Relaxed surfaces of Cu2Al2TeS3 (C2)

Miller indices refer to the conventional cell with roughly a = 12.1 Å, b = 5.5 Å, c = 5.5 Å, beta = 116.2°. A slab's termination, or an adsorbate's site, needn't be the most stable one. Unless it was free, the lattice is the bulk crystal's, which may come from another functional.

A (001) slab (6 Al, 6 Cu, 9 S and 3 Te atoms), relaxed in r2SCAN with the first 10 atoms held:
24
Lattice="5.4763 0 0 2.7381 6.0375 0 0 0 28.4434" pbc="T T F"
S 1.528 1.178 11.46
Cu 5.48 2.83 12.057
Te 6.935 4.824 12.74
Cu 2.741 0.78 13.424
S 4.266 2.433 14.021
Al 2.982 4.195 14.714
S 4.234 6.03 15.204
Al 5.72 1.828 15.693
S 7.004 3.59 16.387
Cu 5.48 5.243 16.983
Te 1.904 2.49 7.321
Cu 5.574 1.137 8.145
Cu 5.889 3.805 8.867
S 6.888 5.961 9.206
Al 2.838 1.798 9.646
S 4.189 3.563 10.29
Al 2.996 5.457 10.789
Te 4.195 1.216 17.667
Cu 2.592 3.125 18.446
S 4.196 4.792 18.873
Al 5.713 0.567 19.676
Al 6.097 4.35 19.996
S 1.492 2.346 20.293
S 7.038 5.882 21.216

A (101) slab (12 Al, 12 Cu, 18 S and 6 Te atoms), relaxed in r2SCAN:
48
Lattice="5.4763 0 0 0 15.3019 0 0 0 24.2342" pbc="T T F"
Te 4.307 13.47 6.844
S 4.284 9.611 6.986
S 4.145 5.738 7.122
S 4.229 2.12 7.433
Al 3.447 7.781 7.715
Cu 3.18 11.392 7.807
Cu 3.191 0.152 7.886
Al 3.344 3.983 8.248
Al 0.2 1.878 9.146
Cu 5.288 5.652 9.131
Cu 5.192 9.853 9.068
Al 0.058 13.469 9.063
S 1.34 3.904 9.234
Te 1.356 7.757 9.186
S 1.396 11.566 9.185
S 1.435 0.017 9.274
Al 2.909 11.59 10.886
S 4.221 13.442 11.012
Cu 2.722 4.073 11.073
Te 4.158 1.98 11.226
S 4.153 5.924 11.173
S 4.167 9.665 11.161
Cu 2.672 15.176 11.222
Al 2.86 7.822 11.287
Al 0.122 5.811 12.947
Te 1.42 11.653 13.008
Cu 5.411 13.759 13.012
S 1.429 3.968 13.073
S 1.415 7.709 13.061
S 1.483 0.191 13.222
Cu 5.461 9.56 13.161
Al 0.171 2.043 13.348
S 4.134 2.067 15.049
Te 4.095 5.876 15.048
S 4.078 9.729 15
S 4.174 13.616 14.96
Cu 2.55 7.982 15.103
Al 2.938 11.755 15.088
Al 2.796 0.164 15.172
Cu 2.454 3.78 15.167
Al 0.605 9.651 15.986
Cu 0.453 13.481 16.348
Cu 0.442 2.241 16.428
Al 0.708 5.852 16.519
S 1.491 11.513 16.801
S 1.407 7.896 17.112
S 1.546 4.022 17.248
Te 1.569 0.163 17.39

A (20-1) slab (6 Al, 6 Cu, 9 S and 3 Te atoms), relaxed in r2SCAN with the first 8 atoms held:
24
Lattice="5.4763 0 0 2.7381 6.1168 0 0 0 28.0047" pbc="T T F"
S 7.004 3.668 11.993
Al 2.982 1.963 12.497
Te 1.458 0 13.16
Al 5.72 4.154 13.823
S 4.266 2.449 14.328
Cu 5.48 0.631 15.171
S 6.972 4.848 15.592
Cu 2.741 2.947 16.012
S 4.287 0.075 7.295
Te 1.359 2.456 7.949
Al 2.55 4.633 8.406
Al 2.926 0.664 8.928
S 4.372 4.963 9.62
Cu 5.657 3.088 10.165
S 4.217 1.321 10.714
Cu 2.716 5.511 11.116
S 1.516 1.144 16.826
Al 5.679 5.551 17.328
Te 4.216 3.552 18.068
Al 5.828 1.61 18.763
S 7.078 5.969 19.11
Cu 2.259 3.83 19.646
Cu 2.824 1.025 20.079
S 1.197 2.218 20.731

A (11-1) slab (6 Al, 6 Cu, 9 S and 3 Te atoms), relaxed in r2SCAN with the first 8 atoms held:
24
Lattice="6.6294 0 0 -2.1708 6.3404 0 0 0 24.151" pbc="T T F"
Cu -0.289 6.293 11.005
S 4.017 0.861 11.179
Al 4.067 3.152 11.349
S -0.427 3.969 11.255
Te 0.667 0.774 13.105
Al 0.724 3.345 13.143
S 2.912 3.966 13.131
Cu 2.709 6.268 13.146
S -0.358 4.086 7.056
S 3.997 0.745 7.428
Cu 4.563 2.902 7.758
Al -0.066 6.009 8.026
Cu 0.336 3.404 9.112
S 0.682 0.938 9.218
Al 5.159 0.223 9.278
Te 2.849 3.991 9.253
S -0.395 4.023 15.006
S 4.004 0.851 15.101
Cu 3.894 3.443 15.198
Al -0.243 6.3 15.226
Al 3.292 5.976 16.31
Cu 0.939 2.89 16.405
S 0.699 0.699 16.943
Te 2.949 3.837 17.556
